Relaxed structures: P21/c PrCuS2(001) on P63/mmc GaSe(0001)

1 cell of PrCuS2(001) on 4 of GaSe(0001), with [100] along [1-100]; the film is strained by +4.1% and −0.4% in the plane and −1.5% along its normal. The learned potential PET-MAD placed the film on the substrate, for up to three pairs of terminations. DFT then relaxed up to 6 Å on each side of the interface, with the rest of the substrate held and the rest of the film rigid, and the same atoms of each slab alone.

The interface (14 Cu, 24 Ga, 14 Pr, 28 S and 24 Se atoms), relaxed in r2SCAN+rVV10:
104
Lattice="0 6.5082 0 -7.515 0 0 0 0 60.48" pbc="T T F"
Se -3.759 2.173 6.98
Se -0.001 2.173 6.98
Se -5.637 5.427 6.98
Se -1.88 5.427 6.98
Ga -5.638 1.087 8.144
Ga -1.881 1.087 8.144
Ga -3.76 4.341 8.144
Ga -0.002 4.341 8.144
Ga -5.635 1.084 10.584
Ga -1.878 1.084 10.584
Ga -7.514 4.339 10.584
Ga -3.756 4.339 10.584
Se -3.758 2.169 11.746
Se 0 2.169 11.746
Se -5.636 5.423 11.746
Se -1.879 5.423 11.746
Se -5.636 1.085 15.005
Se -1.879 1.085 15.005
Se -3.758 4.339 15.005
Se 0 4.339 15.005
Ga -3.758 2.169 16.165
Ga 0 2.169 16.165
Ga -5.636 5.423 16.165
Ga -1.879 5.423 16.165
Ga -3.758 2.169 18.598
Ga 0 2.169 18.598
Ga -5.636 5.423 18.598
Ga -1.879 5.423 18.598
Se -5.636 1.085 19.757
Se -1.879 1.085 19.757
Se -3.758 4.339 19.757
Se 0 4.339 19.757
Se -3.758 2.169 23.017
Se 0 2.169 23.017
Se -5.636 5.423 23.017
Se -1.879 5.423 23.017
Ga -5.631 1.099 24.175
Ga -1.883 1.075 24.157
Ga -3.756 4.339 24.185
Ga -0.001 4.341 24.184
Ga -5.643 1.097 26.608
Ga -1.856 1.071 26.571
Ga -7.506 4.335 26.624
Ga -3.75 4.36 26.631
Se -3.707 2.158 27.763
Se -0.026 2.152 27.752
Se -1.867 5.426 27.794
Se -5.633 5.464 27.762
S -5.795 3.354 30.185
Pr -3.38 2.574 31.294
Cu -6.208 1.537 31.446
S -4.378 6.501 31.605
S -0.823 0.96 31.799
Pr -6.795 5.051 32.125
Cu -2.405 6.301 33.011
S -1.827 4.069 33.168
S -5.202 2.958 33.461
Cu -4.787 0.689 33.769
Pr -0.205 2.07 34.637
S -6.415 5.977 34.916
S -2.642 0.587 35.247
Pr -3.864 4.504 35.407
Cu -0.969 5.868 36.311
S -5.609 2.478 36.725
S -1.452 3.644 36.695
Cu -6.092 0.253 37.108
Pr -3.164 1.638 38.041
S -4.412 5.524 38.216
S -0.671 0.124 38.548
Pr -6.913 4.023 38.728
Cu -2.348 5.399 39.66
S -1.824 3.174 40.043
S -5.238 2.004 40.072
Cu -4.711 6.285 40.458
Pr -0.149 1.157 41.384
S -6.393 5.055 41.569
S -2.65 6.166 41.898
Pr -3.897 3.536 42.073
Cu -0.969 4.923 43.007
S -5.609 1.534 43.42
S -1.452 2.699 43.391
Cu -6.092 5.816 43.803
Pr -3.164 0.693 44.737
S -4.412 4.579 44.911
S -0.671 5.687 45.244
Pr -6.913 3.078 45.424
Cu -2.348 4.455 46.355
S -1.824 2.229 46.739
S -5.238 1.059 46.767
Cu -4.711 5.34 47.154
Pr -0.125 0.206 48.084
S -6.392 4.125 48.249
S -2.652 5.241 48.575
Pr -3.949 2.62 48.805
Cu -0.988 4.023 49.684
S -1.481 1.762 50.064
S -5.531 0.605 50.314
Cu -6.098 4.887 50.463
Pr -2.998 6.214 51.528
S -4.534 3.735 51.723
S -0.592 4.729 51.857
Cu -2.402 3.05 51.958
Pr -7.086 2.131 52.117
S -1.884 1.412 53.469

The strained slab of P21/c PrCuS2(001) alone (14 Cu, 14 Pr and 28 S atoms), relaxed in r2SCAN+rVV10:
56
Lattice="0 6.5082 0 -7.515 0 0 0 0 38.4" pbc="T T F"
S -5.683 3.338 7.533
Pr -3.384 2.574 8.849
Cu -6.217 1.585 8.857
S -4.375 6.497 9.09
S -0.806 0.955 9.267
Pr -6.758 5.01 9.511
Cu -2.396 6.311 10.495
S -1.798 4.088 10.647
S -5.223 2.966 10.929
Cu -4.815 0.687 11.235
Pr -0.215 2.069 12.106
S -6.429 5.973 12.369
S -2.651 0.595 12.718
Pr -3.876 4.516 12.878
Cu -0.979 5.872 13.779
S -5.62 2.482 14.193
S -1.462 3.647 14.163
Cu -6.103 0.257 14.575
Pr -3.175 1.641 15.508
S -4.423 5.527 15.683
S -0.681 0.127 16.016
Pr -6.924 4.027 16.196
Cu -2.358 5.403 17.127
S -5.248 2.007 17.539
S -1.835 3.177 17.511
Cu -4.722 6.288 17.926
Pr -0.16 1.16 18.852
S -6.404 5.058 19.037
S -2.66 6.17 19.365
Pr -3.907 3.539 19.541
Cu -0.979 4.927 20.474
S -5.62 1.537 20.888
S -1.462 2.702 20.858
Cu -6.103 5.82 21.271
Pr -3.175 0.697 22.204
S -4.423 4.583 22.379
S -0.681 5.69 22.711
Pr -6.924 3.082 22.891
Cu -2.358 4.458 23.823
S -5.248 1.062 24.235
S -1.835 2.232 24.206
Cu -4.722 5.343 24.621
Pr -0.136 0.209 25.551
S -6.403 4.128 25.717
S -2.663 5.245 26.042
Pr -3.96 2.624 26.272
Cu -0.998 4.027 27.151
S -1.491 1.765 27.532
S -5.541 0.608 27.782
Cu -6.108 4.89 27.931
Pr -3.008 6.217 28.996
S -4.544 3.738 29.19
S -0.603 4.733 29.324
Cu -2.413 3.054 29.426
Pr -7.097 2.134 29.584
S -1.894 1.415 30.936
